Relaxed structures from a DFT study of these cases:
- a bilayer of α-In2Se3-type In2S3 (fourfold side up) on α-In2Se3-type In2S3 (fourfold side down) in AbBcA BaCcB stacking; sites lettered from the bottom, anions in capitals
- a bilayer of α-In2Se3-type In2S3 (fourfold side up) on α-In2Se3-type In2S3 (fourfold side down) midway between AbBcA BaCcB and AbBcA CbAaC stacking; sites lettered from the bottom, anions in capitals
- a bilayer of α-In2Se3-type In2S3 (fourfold side up) on α-In2Se3-type In2S3 (fourfold side down) in AbBcA AcBbA stacking; sites lettered from the bottom, anions in capitals
- a bilayer of α-In2Se3-type In2S3 (fourfold side up) on α-In2Se3-type In2S3 (fourfold side down) sliding from AbBcA BaCcB to AbBcA CbAaC stacking; sites lettered from the bottom, anions in capitals
- a bilayer of α-In2Se3-type In2S3 (fourfold side up) on α-In2Se3-type In2S3 (fourfold side down) with its upper layer shifted 1/6 of the cell's long diagonal from AbBcA AcBbA stacking; sites lettered from the bottom, anions in capitals
- a bilayer of α-In2Se3-type In2S3 (fourfold side up) on α-In2Se3-type In2S3 (fourfold side down) with its upper layer shifted 5/12 of the cell's long diagonal from AbBcA AcBbA stacking; sites lettered from the bottom, anions in capitals

They can include metastable forms, forms that only their symmetry keeps from distorting, and reference structures, such as a clean host or a free molecule. Many lattices were held, and may come from another functional.

A free-standing sheet (4 In and 6 S atoms), relaxed in r2SCAN+rVV10:
10
Lattice="3.3495 -1.9338 0 3.3495 1.9338 0 0 0 30" pbc="T T F"
S 0 0 6.745
In 2.233 0 7.891
S 2.233 0 10.275
In 4.466 0 11.904
S 0 0 13.107
S 0 0 16.893
In 4.466 0 18.096
S 2.233 0 19.725
In 2.233 0 22.109
S 0 0 23.255

A free-standing sheet (4 In and 6 S atoms), relaxed in r2SCAN+rVV10 with the layers' lateral shift held:
10
Lattice="3.3495 -1.9338 0 3.3495 1.9338 0 0 0 30" pbc="T T F"
S 0.138 0 6.989
In 2.379 0 8.136
S 2.186 0 10.513
In 4.352 0 12.147
S 6.576 0 13.349
S 1.273 0 16.654
In 5.739 0 17.855
S 3.432 0 19.491
In 3.146 0 21.859
S 0.925 0 23.007

A free-standing sheet (4 In and 6 S atoms), relaxed in r2SCAN+rVV10 with the layers' lateral shift held:
10
Lattice="3.3495 -1.9338 0 3.3495 1.9338 0 0 0 30" pbc="T T F"
S 6.622 0 7.118
In 2.152 0 8.265
S 2.263 0 10.646
In 4.528 0 12.277
S 0.065 0 13.477
S 2.749 0 16.523
In 0.517 0 17.723
S 5.005 0 19.353
In 5.077 0 21.735
S 2.841 0 22.882

A free-standing sheet (4 In and 6 S atoms), relaxed in rev-vdW-DF2:
10
Lattice="3.3693 -1.9453 0 3.3693 1.9453 0 0 0 31" pbc="T T F"
S 0 0 7.233
In 2.246 0 8.399
S 2.246 0 10.805
In 4.492 0 12.43
S 0 0 13.654
S 0 0 17.346
In 4.492 0 18.57
S 2.246 0 20.195
In 2.246 0 22.601
S 0 0 23.767

A free-standing sheet (4 In and 6 S atoms), relaxed in rev-vdW-DF2 with the layers' lateral shift held:
10
Lattice="3.3693 -1.9453 0 3.3693 1.9453 0 0 0 31" pbc="T T F"
S 0.149 0 7.479
In 2.403 0 8.645
S 2.198 0 11.043
In 4.37 0 12.674
S 6.604 0 13.897
S 1.288 0 17.106
In 5.779 0 18.328
S 3.453 0 19.961
In 3.158 0 22.35
S 0.923 0 23.517

A free-standing sheet (4 In and 6 S atoms), relaxed in rev-vdW-DF2 with the layers' lateral shift held:
10
Lattice="3.3693 -1.9453 0 3.3693 1.9453 0 0 0 31" pbc="T T F"
S 6.653 0 7.614
In 2.156 0 8.78
S 2.28 0 11.183
In 4.561 0 12.809
S 0.073 0 14.03
S 2.764 0 16.97
In 0.519 0 18.191
S 5.034 0 19.816
In 5.108 0 22.221
S 2.859 0 23.387

A free-standing sheet (4 In and 6 S atoms), relaxed in optB86b-vdW:
10
Lattice="3.3621 -1.9411 0 3.3621 1.9411 0 0 0 31" pbc="T T F"
S 0 0 7.233
In 2.241 0 8.402
S 2.241 0 10.805
In 4.483 0 12.431
S 0 0 13.657
S 0 0 17.343
In 4.483 0 18.569
S 2.241 0 20.195
In 2.241 0 22.598
S 0 0 23.767

A free-standing sheet (4 In and 6 S atoms), relaxed in optB86b-vdW with the layers' lateral shift held:
10
Lattice="3.3621 -1.9411 0 3.3621 1.9411 0 0 0 31" pbc="T T F"
S 0.052 0 7.683
In 2.296 0 8.852
S 2.223 0 11.255
In 4.44 0 12.881
S 6.678 0 14.105
S 2.082 0 17.02
In 6.603 0 18.232
S 3.923 0 20.037
In 2.093 0 21.867
S 6.593 0 23.069

A free-standing sheet (4 In and 6 S atoms), relaxed in optB86b-vdW:
10
Lattice="3.3621 -1.9411 0 3.3621 1.9411 0 0 0 31" pbc="T T F"
S 0 0 7.632
In 2.241 0 8.8
S 2.241 0 11.204
In 4.483 0 12.829
S 0 0 14.052
S 2.241 0 16.947
In 0 0 18.171
S 4.483 0 19.795
In 4.483 0 22.2
S 2.241 0 23.369

A free-standing sheet (4 In and 6 S atoms), relaxed in optB86b-vdW with the layers' lateral shift held:
10
Lattice="3.3621 -1.9411 0 3.3621 1.9411 0 0 0 31" pbc="T T F"
S 6.632 0 7.608
In 2.144 0 8.777
S 2.28 0 11.177
In 4.557 0 12.803
S 0.077 0 14.027
S 2.756 0 16.973
In 0.515 0 18.197
S 5.021 0 19.822
In 5.101 0 22.224
S 2.857 0 23.394

A free-standing sheet (4 In and 6 S atoms), relaxed in optB86b-vdW with the layers' lateral shift held:
10
Lattice="3.3621 -1.9411 0 3.3621 1.9411 0 0 0 31" pbc="T T F"
S 6.717 0 7.556
In 2.234 0 8.725
S 2.243 0 11.129
In 4.487 0 12.754
S 0.009 0 13.979
S 3.371 0 17.021
In 1.125 0 18.246
S 5.605 0 19.871
In 5.596 0 22.275
S 3.355 0 23.444

A free-standing sheet (4 In and 6 S atoms), relaxed in LDA:
10
Lattice="3.3121 -1.9122 0 3.3121 1.9122 0 0 0 30" pbc="T T F"
S 0 0 6.858
In 2.208 0 8.008
S 2.208 0 10.38
In 4.416 0 11.971
S 0 0 13.179
S 0 0 16.821
In 4.416 0 18.029
S 2.208 0 19.62
In 2.208 0 21.992
S 0 0 23.142

A free-standing sheet (4 In and 6 S atoms), relaxed in LDA with the layers' lateral shift held:
10
Lattice="3.3121 -1.9122 0 3.3121 1.9122 0 0 0 30" pbc="T T F"
S 0.113 0 7.086
In 2.327 0 8.237
S 2.168 0 10.604
In 4.325 0 12.197
S 6.524 0 13.407
S 1.202 0 16.594
In 5.614 0 17.803
S 3.36 0 19.396
In 3.19 0 21.763
S 0.987 0 22.913

A free-standing sheet (4 In and 6 S atoms), relaxed in LDA with the layers' lateral shift held:
10
Lattice="3.3121 -1.9122 0 3.3121 1.9122 0 0 0 30" pbc="T T F"
S 6.551 0 7.262
In 2.131 0 8.412
S 2.237 0 10.783
In 4.475 0 12.374
S 0.063 0 13.583
S 2.726 0 16.417
In 0.518 0 17.626
S 4.952 0 19.216
In 5.012 0 21.588
S 2.801 0 22.738

A free-standing sheet (4 In and 6 S atoms), relaxed in r2SCAN+rVV10 with the layers' lateral shift held:
10
Lattice="3.3495 -1.9338 0 3.3495 1.9338 0 0 0 30" pbc="T T F"
S 3.347 1.83 7.041
In 2.23 -0.11 8.188
S 2.231 0.039 10.567
In 4.468 0.086 12.198
S 3.355 -1.845 13.399
S 3.355 0.395 16.601
In 1.119 0.398 17.802
S 5.581 0.444 19.433
In 5.579 0.593 21.812
S 3.347 0.587 22.959
